Relaxed structures: amorphous SiO2/HfO2 with an oxide layer of 75% Ho and 25% Mo

Each slab has the added oxide between SiO2 below and HfO2 above. Learned potentials melted, quenched and relaxed it. DFT then relaxed only its middle, for up to 12 steps.

A slab (Hf24Ho6Mo2O111Si24), relaxed in r2SCAN:
167
Lattice="10.5 0 0 0 10.5 0 0 0 29" pbc="T T F"
O 3.003 5.303 5.01
O 2.218 7.992 5.044
O 0.328 6.162 5.243
O 0.389 10.054 5.28
Si 1.937 6.441 5.548
O 3.007 0.001 5.573
O 3.948 2.685 5.564
O 8.006 0.011 5.701
O 5.602 4.932 5.79
O 9.13 8.247 5.769
Si 1.809 9.397 5.806
Si 4.059 4.326 5.856
O 8.254 5.712 6.008
Si 9.542 6.713 6.121
Si 9.46 9.825 6.064
Si 3.913 1.186 6.283
O 5.473 0.71 6.439
Si 6.841 5.403 6.788
Si 6.946 0.243 6.945
O 2.064 6.485 7.173
O 3.537 4.511 7.337
O 1.465 8.93 7.368
O 6.519 6.773 7.611
O 10.076 6.903 7.648
O 9.767 10.467 7.554
O 3.166 1.264 7.728
O 7.048 4.171 7.843
O 6.835 9.361 7.815
O 7.665 1.368 7.896
Si 1.074 7.456 8.009
Si 9.141 1.09 8.57
Si 6.793 7.977 8.67
O 10.055 2.446 8.806
Si 3.312 4.689 8.948
Si 3.518 0.967 9.303
O 2.039 3.587 9.259
Si 6.592 4.424 9.397
O 4.936 4.699 9.423
O 4.293 10.065 9.48
O 1.152 7.646 9.578
O 8.132 8.21 9.601
O 5.529 7.845 9.672
Si 0.49 3.299 9.791
O 7.659 5.557 9.947
O 2.707 5.869 9.91
O 8.951 0.31 9.987
O 4.469 2.075 10.035
O 10.109 4.613 10.032
O 2.182 0.837 10.192
O 6.79 3.098 10.345
Si 5.168 9.182 10.501
Si 8.155 9.533 10.564
Si 1.369 6.577 10.823
O 6.584 9.916 10.818
Si 9.042 5.479 10.952
O 0.475 2.468 11.185
Si 5.506 2.571 11.191
O 10.23 6.603 11.322
Si 1.685 1.497 11.587
O 4.405 8.783 11.867
O 1.761 5.208 12.011
O 2.023 7.66 11.984
O 8.818 9.183 12.01
O 2.81 2.618 12.102
O 5.059 3.931 12.063
O 5.683 1.474 12.35
O 8.303 5.069 12.305
Mo 3.233 4.362 12.541
O 4.189 6.171 12.606
Si 3.543 7.664 12.646
O 1.409 0.406 12.703
O 7.061 7.628 13.407
Si 7.955 8.957 13.42
Ho 6.621 5.544 13.494
Ho 0.788 9.084 13.473
O 10.478 3.838 13.622
O 7.129 10.326 13.701
Si 6.23 1.199 13.876
O 3.114 4.135 14.224
O 3.235 8.147 14.174
O 9.262 8.879 14.43
O 6.95 2.515 14.477
O 5.068 0.733 14.954
Mo 10.067 4.511 15.105
O 8.361 5.334 15.141
O 5.033 5.886 15.359
O 1.034 9.974 15.432
O 0.999 5.434 15.666
Hf 4.367 7.704 15.897
Ho 2.846 0.683 16.03
O 7.978 0.334 16.223
O 9.834 3.131 16.175
O 6.323 8.241 16.198
Ho 3.083 4.861 16.33
Hf 9.675 9.784 16.352
Ho 7.648 2.68 16.566
Hf 6.071 10.232 16.634
O 4.081 9.576 16.673
O 2.954 2.75 16.83
Ho 7.587 6.516 16.912
O 3.244 6.872 17.307
O 9.304 8.15 17.382
O 6.69 4.456 17.46
O 6.049 1.571 17.569
O 10.186 0.427 17.828
O 2.577 0.712 18.212
O 9.374 5.785 18.211
O 2.605 4.679 18.482
O 6.152 6.681 18.573
O 6.134 9.771 18.646
Hf 2.755 2.723 18.836
O 8.634 2.822 18.752
O 1.315 8.189 19.146
Hf 6.015 4.725 19.299
Hf 2.712 6.551 19.339
Hf 9.858 7.48 19.271
O 0.692 2.878 19.445
O 4.813 2.994 19.406
Hf 6.008 1.183 19.522
Hf 9.772 1.264 19.496
Hf 9.683 4.347 19.537
Hf 2.588 9.786 19.582
O 3.957 8.239 19.667
Hf 6.103 8.155 19.839
O 8.103 8.139 19.869
O 7.888 0.626 20.133
O 4.386 5.643 20.145
O 0.702 5.795 20.061
O 0.867 0.171 20.217
O 4.306 0.36 20.186
O 7.82 5.021 20.183
O 6.107 1.737 21.749
O 2.61 6.984 21.736
O 6.113 6.987 21.735
O 9.617 6.984 21.734
O 2.61 1.736 21.753
O 9.608 1.738 21.75
O 2.613 4.454 21.936
O 6.111 4.457 21.928
O 9.612 4.457 21.934
O 2.611 9.709 21.941
O 6.11 9.711 21.944
O 9.613 9.711 21.938
Hf 0.862 0.325 22.232
Hf 4.361 0.326 22.236
Hf 7.862 0.326 22.233
Hf 0.863 5.572 22.216
Hf 4.362 5.573 22.215
Hf 7.862 5.575 22.214
Hf 2.612 2.989 23.334
Hf 6.111 2.993 23.33
Hf 9.61 2.99 23.332
Hf 2.611 8.233 23.324
Hf 6.112 8.235 23.326
Hf 9.613 8.233 23.322
O 0.857 1.691 23.707
O 4.363 1.694 23.71
O 7.859 1.696 23.706
O 0.862 4.134 23.75
O 7.859 4.14 23.748
O 0.861 6.936 23.692
O 4.365 6.941 23.688
O 7.864 6.942 23.688
O 4.363 4.138 23.75
O 0.861 9.378 23.754
O 4.358 9.382 23.759
O 7.864 9.382 23.754

A slab (Hf24Ho6Mo2O111Si24), relaxed in r2SCAN:
167
Lattice="10.5 0 0 0 10.5 0 0 0 29" pbc="T T F"
O 5.545 3.432 5.13
O 0.218 3.483 5.125
O 7.656 1.917 5.198
O 2.867 2.865 5.163
O 0.972 0.906 5.261
O 0.403 8.743 5.318
O 8.999 10.304 5.318
O 10.279 6.094 5.436
O 8.203 4.44 5.534
Si 1.363 2.436 5.652
Si 7.058 3.302 5.746
O 2.228 7.192 5.848
Si 0.024 10.211 5.84
Si 9.795 4.607 5.885
Si 4.264 2.882 6.009
Si 7.805 0.562 6.063
Si 0.621 7.326 6.059
O 6.435 10.212 6.059
O 4.045 9.175 6.308
O 4.459 1.349 6.538
Si 5.028 10.358 6.841
Si 3.308 7.849 6.857
O 4.31 6.599 7.147
O 1.403 2.57 7.273
O 6.815 3.069 7.317
O 4.238 3.925 7.267
O 10.083 4.404 7.497
O 0.079 10.281 7.477
O 8.265 0.832 7.608
O 0.199 7.421 7.643
O 2.075 5.135 7.678
Si 3.682 5.298 7.9
Si 1.043 3.939 8.073
O 2.537 8.238 8.245
O 5.268 10.115 8.42
Si 9.358 0.05 8.529
Si 6.601 3.13 8.928
Si 1.064 8.111 8.878
O 8.826 9.159 9.131
O 6.704 4.699 9.319
O 5.205 2.418 9.455
O 3.852 5.55 9.485
O 0.975 3.723 9.649
O 2.578 1.392 9.701
O 7.849 2.408 9.692
O 1.058 9.553 9.694
O 10.036 1.025 9.751
Si 5.212 9.508 9.936
O 9.271 5.082 10.066
O 0.738 7.076 10.062
O 4.575 8.043 10.066
Si 1.307 0.524 10.313
O 7.598 6.98 10.273
Si 4.073 1.699 10.419
Si 7.708 5.356 10.447
Si 8.009 8.522 10.411
O 6.703 9.431 10.515
Si 4.152 6.601 10.718
O 4.484 0.156 10.823
Si 8.884 1.882 10.811
Si 10.451 4.273 10.787
O 9.858 2.957 11.5
Si 1.228 6.707 11.559
O 2.802 6.915 11.592
O 5.142 5.902 11.712
O 8.923 8.773 11.701
O 4.03 2.485 11.842
O 7.46 4.606 11.834
O 0.788 5.168 11.831
O 1.311 0.659 11.865
O 8.22 0.94 11.854
Ho 5.645 4.1 12.739
O 0.485 7.58 12.694
Si 9.592 8.305 13.083
Ho 2.795 1.226 13.37
O 5.609 8.362 13.569
O 8.441 7.331 13.777
Ho 7.967 0.83 13.962
O 6.467 2.473 14.059
O 9.89 9.527 14.083
O 2.604 9.643 14.101
O 1.595 2.552 14.355
O 6.12 5.58 14.35
Mo 6.681 7.222 14.389
O 10.065 4.263 15.21
O 0.255 7.234 15.286
Hf 1.157 9.225 15.308
O 4.098 0.939 15.421
O 9.339 1.462 15.38
Ho 4.574 9.34 15.407
O 6.722 0.271 15.731
O 4.428 3.836 15.829
Hf 5.601 2.239 15.85
Hf 0.551 2.266 15.912
Mo 0.383 5.611 15.953
O 6.415 7.824 15.985
O 2.045 5.147 16.143
O 1.39 0.452 16.28
O 2.655 8.257 16.305
Ho 8.326 0.635 17.293
O 7.054 2.661 17.398
O 9.811 9.558 17.43
Hf 3.53 4.172 17.607
O 10.075 5.594 17.586
O 9.729 2.456 17.721
O 7.341 5.618 17.722
O 4.603 5.993 17.69
O 4.442 9.327 17.706
Ho 3.093 0.685 17.808
O 4.531 2.274 17.773
O 1.849 2.777 17.774
Hf 3.231 7.439 18.091
Hf 8.349 4.072 18.189
O 2.235 5.591 18.66
O 1.456 7.969 18.889
O 6.832 0.487 18.953
O 1.487 0.462 19.201
Hf 6.019 5.926 19.188
Hf 0.048 9.416 19.213
Hf 0.433 2.189 19.313
Hf 5.811 2.3 19.326
O 6.775 7.761 19.307
Hf 0.459 6.138 19.388
Hf 5.685 9.37 19.351
O 4.484 4.082 19.567
O 7.092 3.989 19.703
O 9.925 4.195 19.726
O 4.396 0.685 19.808
O 9.539 0.73 19.755
O 9.646 7.631 19.823
O 4.245 7.719 19.803
O 0.318 2.412 21.423
O 5.567 2.411 21.421
O 0.32 5.913 21.424
O 5.57 5.913 21.423
O 0.319 9.412 21.423
O 5.569 9.411 21.424
O 3.04 2.41 21.617
O 8.291 2.409 21.617
O 3.04 5.908 21.618
O 8.291 5.909 21.619
O 3.041 9.407 21.619
O 8.291 9.409 21.619
Hf 4.154 0.659 21.906
Hf 9.405 0.659 21.905
Hf 4.154 4.158 21.906
Hf 9.406 4.158 21.907
Hf 4.156 7.659 21.908
Hf 9.405 7.66 21.907
Hf 1.569 2.408 23.007
Hf 6.818 2.407 23.007
Hf 1.569 5.907 23.009
Hf 6.819 5.907 23.008
Hf 1.569 9.406 23.008
Hf 6.819 9.407 23.007
O 0.273 0.661 23.38
O 2.714 0.657 23.429
O 5.522 0.662 23.379
O 7.964 0.657 23.429
O 0.273 4.161 23.381
O 2.715 4.157 23.432
O 5.523 4.161 23.378
O 7.965 4.157 23.431
O 0.272 7.663 23.383
O 2.714 7.655 23.431
O 5.522 7.662 23.382
O 7.963 7.657 23.43

A slab (Hf24Ho6Mo2O111Si24), relaxed in r2SCAN:
167
Lattice="10.5 0 0 0 10.5 0 0 0 29" pbc="T T F"
O 1.528 5.65 5.073
O 10.086 7.745 5.172
O 4.692 8.739 5.214
O 2.846 0.21 5.322
O 0.362 1.265 5.348
O 2.357 2.89 5.274
O 7.409 8.107 5.261
O 3.949 4.829 5.698
O 2.122 8.178 5.693
O 8.904 10.155 5.742
Si 1.901 1.433 5.836
Si 2.369 4.428 5.828
Si 0.961 7.053 5.755
Si 8.849 8.543 5.894
Si 3.306 9.261 5.92
O 8.444 2.309 5.974
O 6.804 4.389 5.987
Si 5.981 8.136 6.024
Si 9.491 1.085 6.194
Si 5.364 5.053 6.468
O 5.612 6.641 6.508
Si 8.04 3.655 6.797
O 9.398 4.539 7.049
O 1.598 4.3 7.284
O 0.579 6.617 7.272
O 6.166 9.104 7.332
O 1.927 1.31 7.469
O 8.875 8.168 7.468
O 3.611 9.394 7.52
O 9.86 1.13 7.781
Si 0.256 5.11 7.787
O 5.057 4.369 7.899
O 7.438 3.297 8.274
Si 4.966 9.235 8.411
Si 0.757 1.27 8.585
Si 9.466 8.971 8.889
Si 6.378 4.32 9.011
O 0.329 9.923 8.955
O 6.632 5.942 9.135
O 5.043 0.156 9.181
O 0.14 5.126 9.383
O 4.955 7.992 9.436
O 9.664 7.607 9.744
O 8.228 9.744 9.697
O 1.23 1.771 10.005
Si 5.981 6.985 10.205
Si 9.953 6.201 10.408
O 6.629 3.854 10.56
Si 4.794 0.386 10.752
O 3.182 0.054 11.046
O 7.088 7.819 11
O 8.705 5.448 11.055
Si 7.488 9.391 11.129
O 4.828 1.949 11.191
Si 1.869 0.965 11.327
O 5.172 6.143 11.31
O 6.066 10.17 11.442
O 0.535 6.683 11.534
Si 7.899 4.113 11.604
O 8.933 2.895 11.757
O 2.381 2.401 12.098
O 0.684 0.478 12.27
Si 3.995 2.579 12.406
O 2.91 5.86 12.431
O 8.439 9.561 12.404
Si 4.501 5.654 12.667
Si 1.378 6.051 12.742
O 4.509 4.021 12.759
Ho 0.102 2.646 12.982
O 7.375 4.511 13.08
O 0.558 4.805 13.349
O 3.666 8.524 13.357
Ho 10.045 8.895 13.534
O 4.161 1.672 13.753
O 1.296 7.26 13.9
O 5.165 6.088 14.087
Si 2.561 8.402 14.409
O 9.344 6.913 14.485
O 1.419 9.596 14.552
Ho 7.354 5.585 14.787
O 0.046 1.916 14.987
Mo 0.208 5.876 15.375
O 1.903 5.33 15.459
O 5.987 1.308 15.573
Mo 4.22 1.679 15.588
O 9.482 9.955 15.633
O 9.54 4.586 15.75
O 3.39 3.245 15.829
O 3.039 0.436 15.949
Hf 0.856 0.458 15.927
O 2.895 7.877 15.93
Ho 4.087 5.607 15.955
Hf 7.583 0.089 16.094
O 6.089 4.425 16.122
O 6.559 8.987 16.09
O 0.309 6.874 16.847
O 7.844 1.819 17.403
O 1.177 1.707 17.582
O 4.51 1.932 17.657
Ho 9.759 3.168 17.74
O 4.662 7.087 17.651
O 7.866 7.144 17.735
O 1.111 9.598 17.664
Hf 6.283 3.358 17.889
O 1.131 4.351 17.881
O 4.299 4.485 17.918
Ho 9.656 8.424 17.945
Hf 2.941 8.487 17.888
O 4.546 9.683 17.918
O 7.943 9.844 17.949
O 7.995 4.403 17.984
Hf 6.269 8.388 18.091
Hf 2.735 3.127 18.201
O 2.57 6.911 19.095
Hf 1.008 0.455 19.358
Hf 4.574 0.584 19.381
Hf 8.007 0.718 19.423
O 9.776 1.667 19.361
Hf 0.925 5.642 19.413
Hf 4.514 5.849 19.399
Hf 8.019 5.84 19.352
O 9.847 6.895 19.433
O 6.269 1.779 19.483
O 2.774 1.69 19.604
O 6.145 4.448 19.719
O 6.226 6.972 19.66
O 9.78 4.399 19.827
O 2.729 9.641 19.76
O 6.254 9.706 19.823
O 9.833 9.683 19.808
O 2.746 4.415 19.877
O 1.002 0.322 21.477
O 4.503 0.32 21.479
O 8.005 0.323 21.478
O 1.005 5.57 21.476
O 4.504 5.57 21.474
O 8.003 5.572 21.476
O 1.008 3.044 21.673
O 4.506 3.044 21.673
O 8.006 3.045 21.672
O 1.01 8.295 21.674
O 4.506 8.294 21.674
O 8.006 8.296 21.673
Hf 2.756 4.159 21.96
Hf 6.256 4.159 21.96
Hf 9.757 4.159 21.959
Hf 2.759 9.409 21.964
Hf 6.256 9.409 21.963
Hf 9.758 9.409 21.961
Hf 1.006 1.572 23.061
Hf 4.506 1.573 23.063
Hf 8.007 1.573 23.061
Hf 1.007 6.822 23.061
Hf 4.506 6.821 23.061
Hf 8.005 6.823 23.06
O 2.754 0.281 23.433
O 6.256 0.28 23.433
O 9.756 0.277 23.433
O 2.758 5.53 23.43
O 6.254 5.529 23.431
O 9.755 5.527 23.431
O 2.756 2.722 23.49
O 6.257 2.721 23.488
O 9.756 2.718 23.484
O 2.757 7.971 23.492
O 6.256 7.97 23.489
O 9.757 7.967 23.484

A slab (Hf24Ho6Mo2O111Si24), relaxed in r2SCAN:
167
Lattice="10.5 0 0 0 10.5 0 0 0 30" pbc="T T F"
O 2.196 9.582 5.39
O 3.457 1.497 5.529
O 4.907 9.695 5.549
O 2.229 6.995 5.675
O 3.56 4.339 5.772
O 10.252 8.343 5.905
Si 3.481 10.419 5.96
Si 1.383 8.343 6.109
O 7.583 8.795 6.16
Si 2.72 5.62 6.439
Si 3.714 2.834 6.459
Si 6.082 9.27 6.625
O 9.355 0.16 6.745
O 10.402 2.577 6.67
O 1.267 4.969 6.76
Si 9.071 9.065 6.816
O 5.261 2.635 6.979
O 6.335 0.138 7.44
Si 0.986 3.529 7.434
Si 9.438 1.567 7.526
O 5.471 8.047 7.489
O 2.467 2.821 7.556
O 3.37 10.364 7.601
O 7.912 2.169 7.679
O 3.667 6.087 7.685
O 1.453 8.596 7.715
Si 6.341 1.71 7.796
O 9.073 8.654 8.405
Si 4.519 7.212 8.498
Si 2.511 9.425 8.619
O 0.241 3.894 8.807
O 10.253 1.353 8.92
O 9.43 6.233 9.146
O 3.45 8.221 9.209
O 5.826 1.903 9.307
O 5.356 6.554 9.677
Si 9.069 7.672 9.677
O 1.75 10.279 9.739
Si 10.028 4.878 9.896
Si 0.656 0.908 10.188
O 8.653 4.084 10.358
O 7.683 7.363 10.42
O 1.51 2.141 10.831
Si 6.147 7.442 10.761
O 9.991 8.295 10.843
O 5.851 9.027 10.846
Si 5.648 2.037 10.88
O 0.392 5.17 11.215
O 10.15 0.33 11.323
O 4.114 1.903 11.319
O 6.326 3.414 11.425
O 6.592 0.937 11.578
Si 7.871 3.802 11.711
Si 2.641 2.042 12.019
Si 9.681 9.425 11.966
Si 6.542 9.911 12.032
O 5.769 6.792 12.184
O 8.085 9.482 12.347
O 8.748 2.651 12.539
O 7.76 5.067 12.739
O 2.216 0.833 12.972
O 2.749 3.396 12.968
Ho 1.175 5.205 13.205
O 5.481 9.779 13.242
Si 6.519 5.921 13.316
O 0.072 9.084 13.265
O 2.249 7.366 13.514
O 5.28 5.136 14.015
Si 0.84 7.954 14.157
O 7.072 7.098 14.32
Mo 9.096 2.535 14.351
O 10.494 6.619 14.361
O 10.439 3.649 14.468
O 4.388 1.402 14.674
O 7.341 2.944 14.681
Si 5.102 10.4 14.701
O 9.545 0.916 14.815
Hf 3.971 3.506 14.759
Ho 3.975 7.066 14.798
Ho 2.216 0.512 15.025
O 2.75 5.094 14.976
O 3.865 9.438 15.238
O 1.257 8.845 15.507
O 6.46 10.28 15.507
Si 7.361 7.055 15.918
O 2.483 2.696 16.255
O 7.789 5.556 16.282
O 5.008 4.099 16.374
Hf 6.949 3.769 16.488
O 5.889 7.427 16.557
O 8.564 8.036 16.553
O 8.891 2.635 16.679
O 3.02 6.996 16.74
Ho 7.843 0.442 16.817
Ho 2.276 4.95 17.112
O 6.324 1.912 17.248
O 1.957 0.163 17.269
O 10.489 6.254 17.309
Hf 2.15 8.666 17.348
Mo 9.498 7.377 18.15
Hf 2.132 1.929 18.229
O 6.976 9.58 18.338
O 0.722 3.764 18.436
O 0.285 8.733 18.429
O 4 1.181 18.514
O 7.355 3.899 18.536
Hf 5.689 8.004 18.493
O 3.884 8.97 18.484
Hf 9.29 2.797 18.648
O 3.694 3.718 18.636
O 7.673 7.08 18.709
O 0.105 1.231 18.797
Hf 5.48 2.482 18.942
O 8.059 1.35 19.201
O 2.203 5.997 19.28
O 5.3 6.328 19.555
O 9.733 6.51 19.799
Hf 0.632 4.987 20.121
Hf 3.836 5.049 20.138
Ho 7.356 5.373 20.072
Hf 0.54 10.205 20.132
Hf 3.873 10.346 20.081
O 2.167 1.019 20.163
Hf 7.301 10.323 20.172
O 5.628 1.059 20.368
O 9.307 3.888 20.46
O 5.656 8.983 20.547
O 5.588 3.884 20.589
O 2.137 9.055 20.593
O 9.155 9.422 20.58
O 2.176 3.89 20.763
O 0.414 5.042 22.272
O 3.913 5.04 22.273
O 7.415 5.042 22.272
O 0.414 10.29 22.254
O 3.91 10.289 22.254
O 7.412 10.289 22.256
O 0.415 2.518 22.463
O 3.918 2.516 22.462
O 7.417 2.518 22.464
O 0.414 7.763 22.455
O 3.915 7.764 22.457
O 7.415 7.763 22.456
Hf 2.165 8.881 22.739
Hf 5.665 8.88 22.738
Hf 9.165 8.879 22.739
Hf 2.167 3.632 22.758
Hf 5.666 3.632 22.759
Hf 9.165 3.634 22.758
Hf 0.416 1.044 23.842
Hf 3.916 1.042 23.841
Hf 7.417 1.044 23.843
Hf 0.414 6.299 23.852
Hf 3.914 6.301 23.852
Hf 7.414 6.3 23.853
O 2.163 5.008 24.227
O 5.665 5.008 24.227
O 9.163 5.008 24.228
O 2.166 10.255 24.207
O 5.663 10.255 24.205
O 9.168 10.253 24.206
O 2.166 2.193 24.278
O 5.668 2.193 24.281
O 9.166 2.192 24.28
O 2.164 7.449 24.272
O 9.164 7.449 24.274
O 5.664 7.45 24.274

A slab (Hf24Ho6Mo2O111Si24), relaxed in r2SCAN:
167
Lattice="10.5 0 0 0 10.5 0 0 0 30" pbc="T T F"
O 2.8 1.732 5.394
O 3.78 4.45 5.487
O 2.109 9.531 5.626
O 5.702 6.305 5.742
O 2.849 6.98 5.819
Si 4.111 5.93 6.138
Si 3.501 2.99 6.176
O 8.087 7.658 6.212
Si 2.239 0.499 6.324
O 0.204 7.961 6.524
Si 1.842 8.138 6.468
O 8.111 5.045 6.614
Si 7.133 6.383 6.614
O 4.866 2.257 6.666
O 9.102 10.183 6.729
O 0.777 1.049 6.751
O 8.94 2.442 7.039
Si 9.228 8.556 6.981
Si 9.775 1.052 7.338
O 2.535 3.349 7.441
O 3.264 0.193 7.606
Si 8.142 3.76 7.64
O 4.159 5.885 7.761
O 6.579 3.515 7.918
O 2.259 8.384 8.037
Si 5.511 2.351 8.14
O 6.653 6.576 8.156
O 4.837 8.443 8.17
Si 3.508 9.333 8.499
Si 5.133 6.892 8.605
O 8.918 8.432 8.572
O 6.283 1.079 8.786
O 9.939 0.973 8.958
Si 2.794 3.078 9.01
O 4.367 2.756 9.209
O 8.663 4.085 9.15
O 1.925 1.828 9.512
O 2.508 4.44 9.834
Si 0.464 1.518 10.103
O 3.367 9.688 10.062
O 4.943 6.758 10.161
Si 8.629 8.537 10.187
Si 6.888 0.778 10.253
O 7.725 9.872 10.367
Si 8.828 3.31 10.533
O 7.893 2.006 10.581
O 10.375 2.915 10.603
O 1.063 6.512 10.611
O 10.078 8.66 10.85
Si 2.064 5.346 11.078
O 7.91 7.379 11.192
O 0.604 0.613 11.422
O 5.779 0.686 11.38
Si 3.147 9.429 11.643
Si 4.628 6.936 11.715
Si 0.543 7.658 11.675
O 8.579 4.186 11.867
O 3.302 6.042 11.948
O 1.868 8.536 11.985
O 4.431 8.522 12.143
O 1.307 4.428 12.154
O 2.907 0.261 12.546
O 5.886 6.46 12.568
Si 7.432 6.95 12.72
Si 1.341 0.665 12.874
O 6.305 3.691 12.924
O 10.427 7.028 12.989
Ho 6.476 0.069 13.222
O 3.495 3.437 13.289
O 8.152 1.68 13.433
Si 1.945 3.731 13.443
O 1.283 2.22 13.539
Mo 8.018 3.438 13.514
O 7.377 8.375 13.609
O 7.989 5.884 13.851
O 0.521 10.437 14.023
O 9.621 3.678 14.391
O 5.478 1.374 14.476
Hf 5.039 3.402 14.469
O 1.676 4.741 14.69
Ho 10.129 5.885 14.787
Ho 10.453 1.556 15.311
O 7.07 3.598 15.293
O 4.842 5.279 15.306
Si 7.494 8.562 15.291
O 7.558 10.152 15.333
O 3.691 8.954 15.363
Ho 2.955 6.406 15.525
O 0.962 7.273 15.914
O 8.781 7.77 15.906
O 6.198 7.876 15.994
Ho 6.862 5.69 16.149
Ho 6.629 1.362 16.34
O 8.778 1.993 16.549
O 4.648 2.823 16.49
O 1.634 2.158 16.761
O 9.099 5.009 16.759
Mo 4.327 8.998 16.961
O 0.309 10.241 17.146
Hf 10.343 8.302 17.195
O 2.482 5.289 17.28
O 5.632 10.11 17.398
Hf 3.102 3.386 17.458
O 4.04 7.307 17.535
Hf 8.614 3.449 17.846
O 3.04 9.864 18.043
O 6.882 4.848 18.195
Hf 1.305 0.941 18.369
O 7.006 2.032 18.374
O 0.983 7.291 18.625
O 10.377 2.388 18.797
O 3.133 1.899 18.949
O 9.268 8.317 18.952
Hf 2.74 6.373 19.136
O 3.418 4.441 19.32
O 3.502 8.019 19.996
O 8.354 3.542 20.052
Hf 6.824 1.661 20.219
Hf 6.761 4.998 20.168
Hf 3.456 9.882 20.161
Hf 10.2 7.264 20.277
O 1.631 0.131 20.362
O 5.603 3.212 20.496
Hf 3.482 3.036 20.628
O 5.101 0.553 20.684
Hf 10.072 2.72 20.738
O 1.432 6.07 20.733
O 8.643 6.077 20.694
O 8.716 1.098 20.817
O 5.197 5.919 20.78
O 1.541 2.851 20.961
O 3.365 4.413 22.375
O 6.865 4.412 22.377
O 10.364 4.414 22.379
O 3.365 9.662 22.376
O 6.864 9.663 22.377
O 10.363 9.664 22.375
O 3.365 1.689 22.571
O 6.865 1.69 22.573
O 10.364 1.69 22.573
O 3.365 6.94 22.573
O 6.866 6.939 22.573
O 10.366 6.942 22.569
Hf 1.614 0.578 22.858
Hf 5.115 0.577 22.86
Hf 8.614 0.578 22.86
Hf 1.614 5.828 22.861
Hf 5.115 5.827 22.861
Hf 8.615 5.827 22.86
Hf 3.365 3.163 23.959
Hf 6.865 3.164 23.961
Hf 10.365 3.163 23.961
Hf 3.365 8.413 23.96
Hf 6.866 8.412 23.96
Hf 10.365 8.412 23.959
O 1.618 4.458 24.333
O 5.111 4.458 24.334
O 8.612 4.459 24.335
O 1.613 9.708 24.331
O 5.114 9.707 24.333
O 8.613 9.708 24.333
O 1.614 2.017 24.383
O 5.115 2.017 24.385
O 8.615 2.019 24.385
O 1.614 7.267 24.385
O 5.116 7.267 24.385
O 8.617 7.267 24.385
